Relaxed surfaces of La2Re3O9 (Imma)

Miller indices refer to the conventional cell with roughly a = 16.8 Å, b = 7.8 Å, c = 5.6 Å. A slab's termination, or an adsorbate's site, needn't be the most stable one. Unless it was free, the lattice is the bulk crystal's, which may come from another functional.

A (121) slab (16 La, 72 O and 24 Re atoms, net moment 2 μB), relaxed in r2SCAN with the first 46 atoms held:
112
Lattice="9.6003 0 0 -3.0439 12.108 0 0 0 28.9933" pbc="T T F"
O 5.919 6.341 12.103
O 3.406 4.752 12.193
Re 6.461 1.763 12.389
La 8.169 4.752 12.405
Re 0.139 7.817 12.389
La 1.847 10.806 12.405
O 6.532 10.647 12.491
O 5.784 3.658 12.646
O 4.056 9.384 12.774
O 0.921 3.705 13.047
O -0.808 9.431 13.175
O 8.045 2.442 13.33
La 3.13 2.283 13.416
Re 4.838 5.272 13.432
La 6.408 8.337 13.416
Re -1.484 11.326 13.432
O 1.571 8.338 13.628
O -0.943 6.748 13.718
O 1.021 1.048 13.901
O 5.613 1.309 14.165
O 4.147 6.943 14.2
O 0.292 11.894 14.232
Re 0.04 2.672 14.497
Re 3.318 8.726 14.497
O 4.066 4.035 14.829
O 6.344 5.558 14.761
O 2.489 10.509 14.794
O -0.942 4.296 15.092
O -2.022 10.704 15.276
O 5.064 9.115 15.365
Re 4.842 0.072 15.562
La 6.55 3.061 15.577
Re -1.48 6.126 15.562
La 0.228 9.115 15.577
O 1.634 2.902 15.663
O 7.443 8.021 15.819
O 8.759 1.639 15.947
O 2.579 8.068 16.219
O 3.895 1.686 16.347
O 0.104 6.805 16.503
La 1.51 0.592 16.589
Re 3.219 3.581 16.604
La 4.789 6.646 16.589
Re 6.497 9.635 16.604
O 6.274 0.592 16.801
O 0.716 11.111 16.89
O 7.777 2.281 8.059
O -0.829 4.935 8.096
O 2.31 8.122 8.126
O -0.072 9.187 8.759
O 5.418 6.581 8.898
O 2.066 0.425 9.1
La 0.641 6.449 9.14
O 4.543 1.95 9.194
Re 8.096 3.617 9.154
La 6.757 0.389 9.323
Re 1.752 9.306 9.265
O 2.454 5.044 9.618
O 5.755 11.306 9.777
O 1.444 11.54 9.881
La 4.592 4.122 10.076
La -1.641 10.294 10.09
Re 3.323 0.93 10.19
O 7.001 4.964 10.197
O 3.384 9.883 10.152
Re 6.415 6.92 10.261
O -0.117 4.058 10.473
O 7.175 2.357 10.602
O 5.948 8.711 10.74
O 2.558 2.601 10.934
O -1.376 7.3 11.076
O 0.865 9.179 11.098
Re 1.678 4.388 11.335
Re 4.938 10.34 11.285
O 0.957 6.192 11.65
O -0.633 11.855 11.642
O 4.607 1.213 11.788
O 3.948 12.007 11.814
O 2.703 5.412 17.141
O 5.013 4.181 17.326
O 7.332 5.654 17.347
O 5.888 11.325 17.425
Re 7.987 0.953 17.642
Re 1.692 7.069 17.693
O 5.702 8.35 17.897
O -1.59 9.843 17.928
O 7.18 2.695 18.012
O 0.184 1.424 18.448
O 2.555 2.924 18.443
O 0.765 8.61 18.353
Re 6.466 4.39 18.718
La 4.76 1.326 18.766
O 3.345 7.418 18.803
Re 0.141 10.392 18.782
La -1.807 7.454 18.937
O 2.44 0.115 18.97
O 0.931 6.023 19.26
O 5.652 6.097 19.331
O 7.25 0.193 19.38
Re 4.662 8.701 19.565
O 1.791 11.094 19.613
Re 1.051 2.545 19.73
La 3.519 5.038 19.662
O 5.208 3.335 19.844
La -2.809 11.35 19.828
O 7.92 4.891 20.006
Re 0.126 4.554 20.127
Re 3.586 10.587 20.113
O 6.464 8.968 20.245
O 1.906 3.989 20.953
O 0.656 1.427 21.057
O 3.857 9.355 21.428

A (501) slab (16 La, 72 O and 24 Re atoms), relaxed in r2SCAN with the first 42 atoms held:
112
Lattice="7.8856 0 0 -3.9428 16.3625 0 0 0 27.072" pbc="T T F"
O -0.185 7.855 11.48
O 4.128 7.855 11.48
La -1.971 15.938 11.527
La 1.971 15.938 11.527
O -1.971 9.942 11.984
O -0.328 1.552 12.107
O 4.271 1.552 12.107
Re 0 9.733 12.107
Re 3.943 9.733 12.107
O 1.971 9.524 12.23
La 1.971 3.528 12.687
La 5.914 3.529 12.687
O 0.185 11.611 12.734
O 3.758 11.611 12.734
O 0.185 5.234 13.019
O 3.758 5.234 13.019
Re 0 13.545 13.025
Re 3.943 13.545 13.025
O 1.971 13.979 12.979
O -1.971 13.293 13.381
O -3.614 15.481 13.536
O -0.328 15.481 13.536
O 1.971 1.307 13.691
Re 0 1.055 14.047
Re 3.943 1.055 14.047
O 5.914 0.621 14.093
O -0.185 9.366 14.053
O 4.128 9.366 14.053
O -0.185 2.988 14.338
O 4.128 2.988 14.338
La -1.971 11.071 14.385
La 1.971 11.071 14.385
O 5.914 5.076 14.842
Re 0 4.867 14.965
Re 3.943 4.867 14.965
O 0.328 13.048 14.965
O 3.614 13.048 14.965
O 1.971 4.657 15.088
La -1.971 15.024 15.545
La 1.971 15.025 15.545
O 0.185 6.745 15.592
O 3.758 6.745 15.592
O 3.975 13.131 7.839
O -0.027 12.998 8.049
O -0.024 9.265 8.321
O 0.094 3.065 8.406
O 3.846 3.074 8.402
Re -0.006 11.242 8.706
O 2.041 11.289 8.71
O -2.017 11.24 8.831
Re 3.939 11.526 8.844
La 1.957 4.335 8.898
La 5.917 4.471 8.865
O -0.308 6.266 9.179
O 4.359 6.381 9.184
Re 3.948 14.309 9.274
Re 0.001 14.41 9.29
O -1.992 14.542 9.266
O 1.996 14.399 9.369
La -1.917 8.468 9.686
La 1.81 8.605 9.776
O 7.769 0.045 9.904
O 4.062 0.054 9.866
O 3.881 9.846 9.949
Re -0.003 2.033 10.111
Re 3.946 2.05 10.112
O 5.916 2.39 10.125
O 1.972 1.857 10.328
O 0.186 10.45 10.37
O 1.983 6.228 10.674
O 0.337 3.952 10.804
O 3.621 3.961 10.788
Re 0.011 5.936 11.14
Re 3.956 5.972 11.137
O 5.924 5.431 11.225
O -0.144 14.276 11.21
O 4.082 14.293 11.226
O 3.804 0.307 15.846
O 1.961 9.168 15.847
O 0.144 0.324 15.862
Re 3.93 8.628 15.935
Re -0.011 8.664 15.932
O -0.337 10.648 16.268
O 4.265 10.638 16.284
O -1.983 8.371 16.398
O -0.186 4.15 16.702
O -1.972 12.742 16.744
O 1.97 12.21 16.947
Re 3.939 12.55 16.96
Re 0.003 12.566 16.961
O 4.005 4.754 17.123
O 3.824 14.546 17.206
O 0.117 14.555 17.168
La 6.076 5.995 17.296
La 1.917 6.132 17.386
O 5.889 0.201 17.703
O 1.992 0.058 17.806
Re -0.001 0.19 17.782
Re 3.938 0.291 17.798
O 3.527 8.219 17.888
O 0.308 8.334 17.893
Re 3.947 3.074 18.228
O 2.017 3.36 18.241
La 1.969 10.128 18.206
La -1.957 10.265 18.174
O 5.844 3.31 18.362
Re 0.006 3.358 18.366
O -0.094 11.534 18.666
O 4.04 11.526 18.67
O 0.024 5.335 18.751
O 0.027 1.602 19.023
O 3.911 1.469 19.233

A (121) slab (16 La, 72 O and 24 Re atoms, net moment 4 μB), relaxed in r2SCAN with the first 44 atoms held:
112
Lattice="9.6003 0 0 -3.0439 12.108 0 0 0 28.0654" pbc="T T F"
O 5.919 6.341 11.771
O 3.406 4.752 11.861
Re 6.461 1.763 12.057
La 8.169 4.752 12.073
Re 0.139 7.817 12.057
La 1.847 10.806 12.073
O 6.532 10.647 12.159
O 5.784 3.658 12.314
O 4.056 9.384 12.442
O 0.921 3.705 12.715
O -0.808 9.431 12.843
O 8.045 2.442 12.998
La 3.13 2.283 13.085
Re 4.838 5.272 13.1
La 6.408 8.337 13.084
Re -1.484 11.326 13.1
O 1.571 8.338 13.296
O -0.943 6.748 13.386
O 1.021 1.048 13.57
O 5.613 1.309 13.833
O 4.147 6.943 13.868
O 0.292 11.894 13.901
Re 0.04 2.672 14.165
Re 3.318 8.726 14.165
O 6.344 5.558 14.429
O 4.066 4.035 14.497
O 2.489 10.509 14.462
O -0.942 4.296 14.76
O -2.022 10.704 14.944
O 5.064 9.115 15.033
Re 4.842 0.072 15.23
La 6.55 3.061 15.245
Re -1.48 6.126 15.23
La 0.228 9.115 15.245
O 1.634 2.902 15.331
O 7.443 8.021 15.487
O 8.759 1.639 15.615
O 2.579 8.068 15.887
O 3.895 1.686 16.015
O 0.104 6.805 16.171
La 1.51 0.592 16.257
Re 3.219 3.581 16.272
La 4.789 6.646 16.257
Re 6.497 9.635 16.272
O 2.846 8.101 7.234
O 7.831 1.295 7.677
O 7.314 7.48 8.327
O 0.29 8.581 8.356
Re 0.02 0.715 8.522
Re 3.074 6.852 8.543
O 1.834 0.359 8.598
O 4.472 1.967 8.794
La -0.204 6.301 8.862
La 6.19 0.313 8.982
Re 8.633 2.625 9.039
O 4.843 6.304 9.07
Re 2.052 8.761 9.099
O 2.437 5.145 9.264
O 1.035 11.344 9.369
O 5.818 11.339 9.442
La -1.118 9.976 9.632
O 7.197 5.219 9.779
Re 3.218 0.927 9.938
La 4.852 3.97 9.918
Re 6.475 7.035 9.883
O 3.332 10.043 9.867
O -0.067 3.992 10.091
O 7.016 2.416 10.258
O 5.805 8.733 10.378
O 2.509 2.65 10.634
O -1.352 7.63 10.718
O 0.959 9.079 10.754
Re 1.675 4.399 10.989
Re 4.957 10.379 10.989
O 0.752 6.142 11.224
O -0.698 11.774 11.306
O 4.649 1.167 11.356
O 3.958 12.041 11.497
O 6.294 0.608 16.486
O 0.608 11.115 16.509
O 5.075 4.131 16.871
O 2.702 5.446 16.882
O 7.267 5.603 17.029
O 5.671 11.255 17.007
Re 8.048 0.95 17.368
Re 1.669 7.125 17.371
O 5.727 8.303 17.575
O -1.668 10.162 17.568
O 7.156 2.746 17.771
O 0.528 8.726 17.912
O 2.464 3.012 18.022
O 0.25 1.191 18.264
Re 6.341 4.405 18.477
O 3.208 7.569 18.527
Re 0.095 10.552 18.504
O 2.754 0.41 18.622
La 5.229 1.136 18.623
La -1.339 7.169 18.598
O 5.177 5.93 18.773
O 0.873 6.157 18.907
O 1.762 10.903 18.964
O 7.408 0.289 19.11
Re 1.674 1.966 19.419
La 2.948 5.104 19.38
Re 4.821 8.147 19.434
La 6.203 10.815 19.398
O 5.097 3.414 19.455
O 7.576 4.929 19.582
O 6.646 8.269 19.921
O -0.852 10.262 19.962
O 4.266 9.281 20.602
O 1.761 3.136 20.714

A (110) slab (8 La, 36 O and 12 Re atoms), relaxed in r2SCAN with the first 22 atoms held:
56
Lattice="5.6437 0 0 2.8219 9.1762 0 0 0 29.5847" pbc="T T F"
O 6.946 4.656 12.352
La 5.644 0.155 12.516
O 6.042 9.097 12.627
O 4.342 4.815 12.687
Re 5.644 3.388 13.16
O 1.302 1.961 13.634
O 2.424 6.855 13.694
La 5.644 6.621 13.805
O 4.342 2.121 13.969
Re 2.822 0.93 14.33
O 4.233 8.682 14.644
O 5.886 4.235 14.941
O 7.055 8.965 15.237
Re 2.822 7.54 15.551
O 4.342 6.35 15.912
La 5.644 1.85 16.076
O 2.424 1.615 16.187
O 6.946 6.509 16.247
Re 5.644 5.082 16.721
O 4.342 3.655 17.195
O 3.22 8.55 17.254
La 5.644 8.315 17.366
O 5.577 0.506 8.001
O 1.696 5.378 8.299
O 1.407 2.587 8.683
Re 2.603 3.86 8.84
O 4.38 3.079 8.942
La 2.795 7.54 8.902
O 5.094 7.267 9.198
Re 5.471 1.582 9.48
O 4.049 0.446 10.081
La 5.68 5.008 10.232
O 3.329 5.129 10.158
O 1.067 0.255 10.396
Re 5.577 8.392 10.747
O 7.132 7.074 11.044
O 5.531 2.522 11.328
O 4.293 7.227 11.779
Re 2.838 5.85 12.011
O 1.339 3.894 17.506
Re 2.789 2.665 17.851
O 4.107 1.118 18.229
O 5.397 6.003 18.454
O 1.284 1.605 18.75
Re 5.636 0.078 19.163
O 7.183 7.881 19.549
O 3.161 3.42 19.677
La 5.521 3.532 19.654
O 4.559 8.431 19.829
Re 5.941 6.595 20.256
O 5.071 1.223 20.71
La 2.74 1.223 20.753
O 4.259 5.526 20.889
Re 2.42 5.042 21.059
O 1.561 3.479 21.559
O 7.101 6.372 21.876

A (411) slab (16 La, 72 O and 24 Re atoms, net moment 2 μB), relaxed in r2SCAN with the first 42 atoms held:
112
Lattice="9.6972 0 0 1.7207 12.3656 0 0 0 27.8222" pbc="T T F"
O 3.387 6.55 11.739
O 2.652 0.079 11.999
O 7.501 0.079 11.999
Re 3.206 2.025 12.157
O 3.94 3.847 12.169
O 8.662 3.715 12.288
La 9.736 9.878 12.295
O 5.041 1.293 12.576
Re 4.849 5.552 12.64
O 4.656 9.811 12.704
La 9.658 1.227 12.985
O 1.035 7.39 12.992
O 5.757 7.258 13.11
Re 6.491 9.08 13.123
O 2.196 11.025 13.281
O 7.045 11.025 13.281
O 6.311 4.554 13.541
Re 6.413 0.321 13.695
La 3.246 8.174 13.832
O 8.326 8.588 13.808
O 7.448 1.983 13.852
O 2.472 1.851 13.971
Re 8.055 3.849 14.178
O 3.94 5.846 14.385
O 8.662 5.715 14.504
O 9.505 11.475 14.547
La 4.888 11.889 14.523
Re 9.697 7.376 14.661
O 9.799 3.144 14.814
O 5.937 9.038 15.075
O 10.785 9.038 15.075
O 0.656 0.44 15.245
Re 1.642 10.984 15.232
O 5.377 0.308 15.364
La 6.452 6.471 15.37
Re 1.564 2.146 15.715
O 3.477 10.252 15.651
O 1.372 6.405 15.779
O 7.448 3.983 16.067
La 8.094 10.186 16.06
O 2.472 3.851 16.186
Re 3.206 5.673 16.198
O 2.997 0.515 7.696
O 9.178 8.628 8
O 4.986 5.928 8.175
O 8.872 0.236 8.338
O 6.714 9.895 8.535
Re 5.412 11.209 8.501
La 9.662 6.296 8.615
Re 4.633 1.086 8.847
O 1.121 3.696 8.916
La 1.233 1.324 9.056
Re 6.331 5.552 9.211
O 2.093 6.76 9.208
O 7.271 7.211 9.166
O 6.4 0.919 9.418
O 5.486 3.731 9.391
Re 8.154 8.919 9.445
O 8.164 4.67 9.66
La 3.238 4.686 9.764
O 4.205 10.739 9.785
Re 8.117 0.122 9.953
O 3.425 2.031 10.045
O 9.052 10.706 9.988
O 8.719 1.941 10.403
O 9.541 7.973 10.536
Re 9.676 3.755 10.637
O 1.935 11.985 10.732
O 0.889 5.406 10.975
La 6.71 11.601 11.012
O 6.046 5.507 11.089
Re 1.63 7.202 11.109
O 7.245 9.229 11.278
La 6.495 3.015 11.356
O 2.255 9.107 11.38
O 1.374 2.573 11.533
Re 3.28 10.795 11.567
O 3.835 7.598 16.237
O 8.533 7.645 16.308
O 3.01 1.153 16.632
Re 4.847 9.251 16.816
La 9.6 4.809 16.914
O 5.041 5.144 16.869
O 5.838 10.943 17.042
O 10.547 10.795 17.093
Re 4.74 0.455 17.25
O 5.451 2.282 17.378
O 0.705 2.631 17.511
O 6.208 8.001 17.63
Re 6.412 3.936 17.713
La 1.738 8.474 17.694
O 8.228 12.069 17.911
O 7.313 5.679 18.014
O 2.829 5.765 18.174
Re 8.164 7.468 18.258
O 8.713 9.379 18.29
O 7.924 2.762 18.459
La 3.155 3.03 18.481
O 3.831 8.882 18.471
La 4.856 6.573 18.94
Re 9.563 1.867 19.034
Re 9.568 11.01 18.988
O 4.231 0.932 19.154
O 5.22 3.964 19.398
O 9.916 4.931 19.407
O 8.639 0.38 19.521
La 6.296 1.528 19.688
Re 9.556 6.634 19.83
O 1.341 1.933 19.953
O 1.316 7.647 19.991
O 7.835 7.183 20.326
O 9.821 10.374 20.532
